Relaxed structures from a DFT study of the step SiH4(g) → SiH3* + H* (at the two atoms of one dimer (bare Si and bare Si)) on clean Si0.25Ge0.75(001)-2×1

They can include metastable forms, forms that only their symmetry keeps from distorting, and reference structures, such as a clean host or a free molecule. Many lattices were held, and may come from another functional. Learned potentials proposed many of the starting structures, and made any amorphous part.

A slab (83 Ge, 36 H and 30 Si atoms), relaxed in r2SCAN+rVV10 with the first 64 atoms held:
149
Lattice="15.8444 0 0 0 15.8444 0 0 0 22" pbc="T T F"
H 1.981 0.81 4.75
H 5.942 0.81 4.75
H 9.903 0.81 4.75
H 13.864 0.81 4.75
H 1.981 3.152 4.75
H 5.942 3.152 4.75
H 9.903 3.152 4.75
H 13.864 3.152 4.75
H 1.981 4.771 4.75
H 5.942 4.809 4.782
H 9.903 4.771 4.75
H 13.864 4.771 4.75
H 1.981 7.113 4.75
H 5.942 7.075 4.782
H 9.903 7.113 4.75
H 13.864 7.113 4.75
H 1.981 8.732 4.75
H 5.942 8.732 4.75
H 9.903 8.732 4.75
H 13.864 8.77 4.782
H 13.864 11.036 4.782
H 1.981 11.074 4.75
H 5.942 11.074 4.75
H 9.903 11.074 4.75
H 1.981 12.731 4.782
H 5.942 12.731 4.782
H 9.903 12.693 4.75
H 13.864 12.693 4.75
H 1.981 14.997 4.782
H 5.942 14.997 4.782
H 9.903 15.035 4.75
H 13.864 15.035 4.75
Ge 1.981 1.981 5.75
Ge 5.942 1.981 5.75
Ge 9.903 1.981 5.75
Ge 13.864 1.981 5.75
Ge 1.981 5.942 5.75
Si 5.942 5.942 5.75
Ge 9.903 5.942 5.75
Ge 13.864 5.942 5.75
Ge 1.981 9.903 5.75
Ge 5.942 9.903 5.75
Ge 9.903 9.903 5.75
Si 13.864 9.903 5.75
Si 1.981 13.864 5.75
Si 5.942 13.864 5.75
Ge 9.903 13.864 5.75
Ge 13.864 13.864 5.75
Ge 0 1.981 7.151
Ge 3.961 1.981 7.151
Si 7.922 1.981 7.151
Ge 11.883 1.981 7.151
Ge 0 5.942 7.151
Si 3.961 5.942 7.151
Ge 7.922 5.942 7.151
Ge 11.883 5.942 7.151
Ge 0 9.903 7.151
Ge 3.961 9.903 7.151
Ge 7.922 9.903 7.151
Si 11.883 9.903 7.151
Ge 0 13.864 7.151
Ge 3.961 13.864 7.151
Si 7.922 13.864 7.151
Ge 11.883 13.864 7.151
Si 7.906 0.003 8.467
Ge 7.85 3.933 8.545
Ge 3.983 3.996 8.544
Ge 11.942 7.945 8.536
Ge 7.882 11.911 8.546
Si 11.906 11.855 8.491
Si 15.823 11.882 8.531
Ge 3.987 0.001 8.573
Ge 11.973 0.002 8.579
Si 15.827 0.004 8.551
Ge 11.893 3.958 8.577
Ge 15.769 3.961 8.563
Ge 0.024 7.922 8.582
Ge 3.993 7.894 8.554
Ge 7.904 7.919 8.567
Ge 3.946 11.881 8.578
Si 1.918 11.854 9.844
Si 1.96 15.832 9.824
Ge 9.886 15.799 9.826
Ge 9.854 3.942 9.89
Ge 1.947 3.984 9.867
Ge 9.936 7.945 9.889
Si 2.022 7.968 9.89
Ge 9.933 11.876 9.855
Ge 6.008 0.001 10.01
Si 13.936 0.029 10.019
Ge 13.893 7.919 10.044
Ge 13.845 11.893 9.952
Ge 13.832 3.926 10.091
Ge 5.914 3.973 10.08
Ge 5.957 7.918 10.063
Ge 5.922 11.895 10.058
Ge 1.975 1.945 11.205
Si 1.979 9.926 11.176
Si 9.877 9.917 11.21
Ge 1.985 13.851 11.18
Si 9.877 13.852 11.2
Ge 9.872 1.927 11.264
Ge 9.873 5.935 11.259
Ge 1.978 5.996 11.263
Ge 13.861 13.894 11.43
Si 13.864 1.927 11.463
Ge 5.905 1.968 11.517
Ge 13.92 5.94 11.531
Ge 5.964 9.909 11.514
Ge 13.877 9.927 11.464
Ge 5.964 13.882 11.523
Ge 5.982 5.955 11.56
Ge 11.757 9.861 12.737
Si 8.077 13.782 12.743
Ge 11.754 14.038 12.746
Ge 11.826 1.832 12.802
Si 3.824 1.852 12.773
Ge 0.044 2.091 12.792
Ge 11.815 6.006 12.819
Ge 3.832 9.824 12.762
Ge 0.133 9.969 12.77
Ge 8.082 9.986 12.802
Ge 0.077 13.71 12.807
Si 3.862 14.04 12.757
Ge 7.964 2.07 12.914
Si 0.111 5.83 12.854
Ge 8.066 5.9 12.904
Ge 3.891 6.082 12.881
Si 0.989 7.867 13.518
Si 8.92 15.832 13.535
Ge 2.972 3.943 13.604
Ge 2.983 11.968 13.568
Ge 10.811 11.952 13.579
Ge 0.984 15.831 13.601
Ge 10.891 3.921 13.659
Si 8.673 7.966 14.012
Si 11.074 7.951 14.031
Si 8.52 11.946 14.222
Ge 3.388 0.013 14.36
Ge 0.575 3.965 14.408
Ge 3.265 7.984 14.425
Ge 0.609 11.844 14.431
Ge 11.221 15.836 14.421
Ge 8.517 3.972 14.501
H 8.202 8.009 15.428
H 13.543 8.14 15.964
Si 12.07 8.021 16.138
H 11.775 6.777 16.895
H 11.58 9.194 16.907

A slab (83 Ge, 36 H and 30 Si atoms), relaxed in rev-vdW-DF2 with the first 64 atoms held:
149
Lattice="15.8444 0 0 0 15.8444 0 0 0 22" pbc="T T F"
H 1.981 0.81 4.75
H 5.942 0.81 4.75
H 9.903 0.81 4.75
H 13.864 0.81 4.75
H 1.981 3.152 4.75
H 5.942 3.152 4.75
H 9.903 3.152 4.75
H 13.864 3.152 4.75
H 1.981 4.771 4.75
H 5.942 4.809 4.782
H 9.903 4.771 4.75
H 13.864 4.771 4.75
H 1.981 7.113 4.75
H 5.942 7.075 4.782
H 9.903 7.113 4.75
H 13.864 7.113 4.75
H 1.981 8.732 4.75
H 5.942 8.732 4.75
H 9.903 8.732 4.75
H 13.864 8.77 4.782
H 13.864 11.036 4.782
H 1.981 11.074 4.75
H 5.942 11.074 4.75
H 9.903 11.074 4.75
H 1.981 12.731 4.782
H 5.942 12.731 4.782
H 9.903 12.693 4.75
H 13.864 12.693 4.75
H 1.981 14.997 4.782
H 5.942 14.997 4.782
H 9.903 15.035 4.75
H 13.864 15.035 4.75
Ge 1.981 1.981 5.75
Ge 5.942 1.981 5.75
Ge 9.903 1.981 5.75
Ge 13.864 1.981 5.75
Ge 1.981 5.942 5.75
Si 5.942 5.942 5.75
Ge 9.903 5.942 5.75
Ge 13.864 5.942 5.75
Ge 1.981 9.903 5.75
Ge 5.942 9.903 5.75
Ge 9.903 9.903 5.75
Si 13.864 9.903 5.75
Si 1.981 13.864 5.75
Si 5.942 13.864 5.75
Ge 9.903 13.864 5.75
Ge 13.864 13.864 5.75
Ge 0 1.981 7.151
Ge 3.961 1.981 7.151
Si 7.922 1.981 7.151
Ge 11.883 1.981 7.151
Ge 0 5.942 7.151
Si 3.961 5.942 7.151
Ge 7.922 5.942 7.151
Ge 11.883 5.942 7.151
Ge 0 9.903 7.151
Ge 3.961 9.903 7.151
Ge 7.922 9.903 7.151
Si 11.883 9.903 7.151
Ge 0 13.864 7.151
Ge 3.961 13.864 7.151
Si 7.922 13.864 7.151
Ge 11.883 13.864 7.151
Si 7.904 0.003 8.474
Si 11.907 11.847 8.504
Ge 3.981 0.001 8.619
Ge 11.974 0.002 8.627
Si 15.827 0.005 8.578
Ge 7.841 3.927 8.582
Ge 3.98 4.003 8.575
Ge 11.886 3.956 8.619
Ge 15.761 3.961 8.609
Ge 0.037 7.921 8.62
Ge 3.988 7.887 8.592
Ge 7.909 7.918 8.609
Ge 11.942 7.95 8.573
Ge 3.939 11.881 8.614
Ge 7.884 11.918 8.582
Si 15.835 11.882 8.561
Ge 1.948 3.984 9.949
Si 1.916 11.849 9.91
Ge 9.952 11.87 9.915
Si 1.941 15.828 9.885
Ge 9.864 15.787 9.89
Ge 9.845 3.93 9.971
Ge 9.94 7.947 9.977
Si 2.023 7.972 9.971
Ge 13.845 11.892 9.982
Si 13.952 0.032 10.067
Ge 5.904 3.977 10.15
Ge 5.958 7.917 10.128
Ge 13.901 7.918 10.103
Ge 5.918 11.898 10.12
Ge 6.025 15.842 10.06
Ge 13.823 3.918 10.166
Ge 1.968 1.928 11.312
Si 1.981 9.931 11.266
Si 9.879 9.926 11.316
Ge 1.982 13.85 11.274
Si 9.868 13.841 11.291
Ge 9.858 1.908 11.389
Ge 9.879 5.924 11.383
Ge 1.983 6.003 11.386
Si 13.864 1.907 11.539
Ge 13.887 9.938 11.542
Ge 13.862 13.893 11.492
Ge 5.897 1.96 11.606
Ge 13.939 5.942 11.627
Ge 5.97 9.912 11.609
Ge 5.969 13.886 11.616
Ge 5.989 5.959 11.666
Si 3.824 1.828 12.895
Ge 11.844 1.802 12.927
Ge 0.018 2.103 12.922
Ge 3.83 9.809 12.882
Ge 11.769 9.871 12.858
Ge 0.142 9.976 12.888
Ge 8.088 10.021 12.939
Ge 0.063 13.678 12.932
Si 8.083 13.769 12.855
Si 3.866 14.072 12.867
Ge 11.755 14.072 12.851
Si 0.108 5.813 12.996
Ge 11.841 6.011 12.966
Ge 3.906 6.11 13.04
Ge 7.934 2.083 13.075
Ge 8.065 5.889 13.065
Ge 2.961 3.936 13.743
Si 0.994 7.855 13.657
Ge 2.971 11.985 13.698
Ge 10.785 11.973 13.726
Ge 0.988 15.824 13.746
Si 8.925 15.827 13.666
Ge 10.892 3.909 13.823
Si 8.671 7.984 14.159
Si 11.075 7.965 14.177
Si 8.46 11.977 14.433
Ge 3.431 0.01 14.559
Ge 0.532 3.961 14.613
Ge 3.276 8.007 14.646
Ge 0.577 11.831 14.634
Ge 11.242 15.828 14.63
Ge 8.484 3.972 14.736
H 8.2 8.036 15.591
H 13.608 8.141 16.056
Si 12.126 8.039 16.269
H 11.838 6.792 17.047
H 11.668 9.229 17.055

A slab (83 Ge, 36 H and 30 Si atoms), relaxed in PBEsol with the first 64 atoms held:
149
Lattice="15.8444 0 0 0 15.8444 0 0 0 22" pbc="T T F"
H 1.981 0.81 4.75
H 5.942 0.81 4.75
H 9.903 0.81 4.75
H 13.864 0.81 4.75
H 1.981 3.152 4.75
H 5.942 3.152 4.75
H 9.903 3.152 4.75
H 13.864 3.152 4.75
H 1.981 4.771 4.75
H 5.942 4.809 4.782
H 9.903 4.771 4.75
H 13.864 4.771 4.75
H 1.981 7.113 4.75
H 5.942 7.075 4.782
H 9.903 7.113 4.75
H 13.864 7.113 4.75
H 1.981 8.732 4.75
H 5.942 8.732 4.75
H 9.903 8.732 4.75
H 13.864 8.77 4.782
H 13.864 11.036 4.782
H 1.981 11.074 4.75
H 5.942 11.074 4.75
H 9.903 11.074 4.75
H 1.981 12.731 4.782
H 5.942 12.731 4.782
H 9.903 12.693 4.75
H 13.864 12.693 4.75
H 1.981 14.997 4.782
H 5.942 14.997 4.782
H 9.903 15.035 4.75
H 13.864 15.035 4.75
Ge 1.981 1.981 5.75
Ge 5.942 1.981 5.75
Ge 9.903 1.981 5.75
Ge 13.864 1.981 5.75
Ge 1.981 5.942 5.75
Si 5.942 5.942 5.75
Ge 9.903 5.942 5.75
Ge 13.864 5.942 5.75
Ge 1.981 9.903 5.75
Ge 5.942 9.903 5.75
Ge 9.903 9.903 5.75
Si 13.864 9.903 5.75
Si 1.981 13.864 5.75
Si 5.942 13.864 5.75
Ge 9.903 13.864 5.75
Ge 13.864 13.864 5.75
Ge 0 1.981 7.151
Ge 3.961 1.981 7.151
Si 7.922 1.981 7.151
Ge 11.883 1.981 7.151
Ge 0 5.942 7.151
Si 3.961 5.942 7.151
Ge 7.922 5.942 7.151
Ge 11.883 5.942 7.151
Ge 0 9.903 7.151
Ge 3.961 9.903 7.151
Ge 7.922 9.903 7.151
Si 11.883 9.903 7.151
Ge 0 13.864 7.151
Ge 3.961 13.864 7.151
Si 7.922 13.864 7.151
Ge 11.883 13.864 7.151
Si 7.904 0.003 8.463
Ge 11.944 7.946 8.547
Si 11.906 11.852 8.491
Si 15.826 11.882 8.536
Ge 3.99 0.001 8.588
Ge 11.975 0.001 8.593
Si 15.827 0.004 8.552
Ge 7.843 3.931 8.557
Ge 3.981 3.998 8.552
Ge 11.888 3.957 8.59
Ge 15.762 3.961 8.577
Ge 0.032 7.921 8.593
Ge 3.995 7.891 8.564
Ge 7.908 7.919 8.58
Ge 3.946 11.881 8.587
Ge 7.883 11.914 8.558
Si 1.953 15.83 9.834
Ge 9.877 15.791 9.839
Ge 9.848 3.935 9.917
Ge 1.945 3.985 9.89
Ge 9.94 7.945 9.919
Si 2.026 7.971 9.913
Si 1.918 11.851 9.857
Ge 9.942 11.869 9.873
Ge 6.019 0.001 10.023
Si 13.946 0.028 10.027
Ge 13.844 11.892 9.954
Ge 13.825 3.921 10.114
Ge 5.907 3.975 10.102
Ge 5.96 7.917 10.082
Ge 13.899 7.915 10.06
Ge 5.921 11.897 10.077
Ge 1.971 1.936 11.232
Si 1.98 9.929 11.198
Ge 1.983 13.85 11.198
Si 9.871 13.846 11.223
Ge 9.865 1.914 11.303
Ge 9.882 5.929 11.305
Ge 1.979 6.001 11.301
Si 9.884 9.919 11.25
Ge 13.863 13.891 11.438
Si 13.868 1.915 11.478
Ge 5.901 1.964 11.541
Ge 5.968 9.911 11.539
Ge 13.882 9.931 11.478
Ge 5.964 13.887 11.548
Ge 13.929 5.938 11.56
Ge 5.987 5.957 11.592
Si 3.82 1.834 12.801
Ge 11.835 1.809 12.828
Ge 0.037 2.094 12.825
Ge 3.83 9.817 12.787
Ge 11.769 9.867 12.777
Ge 0.138 9.971 12.792
Ge 8.085 10.012 12.841
Ge 0.076 13.679 12.833
Si 8.078 13.772 12.767
Si 3.858 14.073 12.778
Ge 11.755 14.07 12.763
Si 0.113 5.806 12.896
Ge 11.831 6.012 12.873
Ge 3.895 6.104 12.926
Ge 7.953 2.083 12.963
Ge 8.07 5.891 12.956
Si 1.011 7.854 13.511
Si 8.944 15.835 13.527
Ge 2.956 3.943 13.609
Ge 2.966 11.984 13.563
Ge 10.786 11.972 13.578
Ge 1 15.818 13.606
Ge 10.877 3.91 13.67
Si 8.674 7.978 14.041
Si 11.068 7.962 14.078
Si 8.5 11.964 14.291
Ge 3.392 0.014 14.423
Ge 0.571 3.952 14.467
Ge 3.262 8 14.485
Ge 0.612 11.829 14.482
Ge 11.225 15.837 14.482
Ge 8.517 3.97 14.571
H 8.21 8.025 15.476
H 13.531 8.104 16.059
Si 12.038 8.032 16.203
H 11.691 6.797 16.98
H 11.568 9.238 16.96
